Relaxed structures: W(110) on VC(001) (rock salt structure)

The metal film is strained to fit the substrate, and the learned potential PET-MAD placed it. DFT then relaxed the substrate's upper half and the film's two nearest planes, with the rest of the film rigid.

The substrate's slab alone (40 C and 40 V atoms), relaxed in r2SCAN+rVV10:
80
Lattice="-5.8524 5.8524 0 -8.7786 -5.8524 0 0 0 26.1898" pbc="T T F"
C -7.316 -4.39 5.5
C -10.242 -1.463 5.5
C -7.316 -1.463 5.5
C -4.39 -1.463 5.5
C -10.242 1.463 5.5
C -7.316 1.463 5.5
C -4.39 1.463 5.5
C -1.464 1.463 5.5
C -7.316 4.389 5.5
C -4.39 4.389 5.5
V -8.779 -2.926 5.676
V -5.853 -2.926 5.676
V -11.705 0 5.676
V -8.779 0 5.676
V -5.853 0 5.676
V -2.927 0 5.676
V 0 0 5.676
V -8.779 2.926 5.676
V -5.853 2.926 5.676
V -2.927 2.926 5.676
V -7.316 -4.389 7.617
C -8.779 -2.926 7.616
C -5.852 -2.926 7.616
V -10.242 -1.463 7.617
V -7.316 -1.463 7.617
V -4.389 -1.463 7.617
C -11.705 0 7.616
C -8.779 0 7.616
C -5.852 0 7.616
C -2.926 0 7.616
C 0 0 7.616
V -10.242 1.463 7.617
V -7.316 1.463 7.617
V -4.389 1.463 7.617
V -1.463 1.463 7.617
C -8.779 2.926 7.616
C -5.852 2.926 7.616
C -2.926 2.926 7.616
V -7.315 4.389 7.617
V -4.389 4.389 7.617
V -8.778 -2.925 9.633
V -5.852 -2.925 9.633
V -11.704 0.001 9.633
V -8.778 0.001 9.633
V -5.852 0.001 9.633
V -2.926 0.001 9.633
V 0.001 0.001 9.633
V -8.778 2.927 9.633
V -5.852 2.927 9.633
V -2.926 2.927 9.633
C -7.315 -4.389 9.719
C -10.241 -1.462 9.719
C -7.315 -1.462 9.719
C -4.389 -1.462 9.719
C -10.241 1.464 9.719
C -7.315 1.464 9.719
C -4.389 1.464 9.719
C -1.463 1.464 9.719
C -7.315 4.39 9.719
C -4.389 4.39 9.719
V -7.315 -4.389 11.631
V -10.241 -1.462 11.631
V -7.315 -1.462 11.631
V -4.389 -1.462 11.631
V -10.241 1.464 11.631
V -7.315 1.464 11.631
V -4.389 1.464 11.631
V -1.462 1.464 11.631
V -7.315 4.39 11.631
V -4.389 4.39 11.631
C -8.778 -2.925 11.8
C -5.852 -2.925 11.8
C -11.704 0.001 11.8
C -8.778 0.001 11.8
C -5.852 0.001 11.8
C -2.926 0.001 11.8
C 0.001 0.001 11.8
C -8.778 2.927 11.8
C -5.852 2.927 11.8
C -2.926 2.927 11.8

The strained film alone (48 W atoms), relaxed in r2SCAN+rVV10:
48
Lattice="-5.8524 5.8524 0 -8.7786 -5.8524 0 0 0 26.1898" pbc="T T F"
W -9.516 -3.517 14.14
W -6.346 -3.029 14.14
W -11.467 -1.566 14.14
W -8.297 -1.078 14.14
W -5.127 -0.591 14.14
W -1.957 -0.103 14.14
W -13.418 0.385 14.14
W -10.248 0.872 14.14
W -7.078 1.36 14.14
W -3.907 1.848 14.14
W -9.028 3.311 14.14
W -5.858 3.799 14.14
W -7.942 -3.272 16.292
W -4.772 -2.784 16.292
W -9.893 -1.321 16.292
W -6.723 -0.833 16.292
W -3.553 -0.345 16.292
W -0.383 0.142 16.292
W -11.844 0.63 16.292
W -8.674 1.118 16.292
W -5.504 1.605 16.292
W -2.334 2.093 16.292
W -7.455 3.556 16.292
W -4.285 4.044 16.292
W -9.529 -3.515 18.521
W -6.359 -3.027 18.521
W -11.48 -1.564 18.521
W -8.31 -1.076 18.521
W -5.14 -0.588 18.521
W -1.97 -0.101 18.521
W -13.431 0.387 18.521
W -10.261 0.875 18.521
W -7.091 1.362 18.521
W -3.921 1.85 18.521
W -9.042 3.313 18.521
W -5.872 3.801 18.521
W -7.944 -3.271 20.757
W -4.774 -2.783 20.757
W -9.895 -1.32 20.757
W -6.725 -0.832 20.757
W -3.555 -0.345 20.757
W -0.385 0.143 20.757
W -11.846 0.631 20.757
W -8.676 1.119 20.757
W -5.506 1.606 20.757
W -2.336 2.094 20.757
W -7.457 3.557 20.757
W -4.287 4.045 20.757
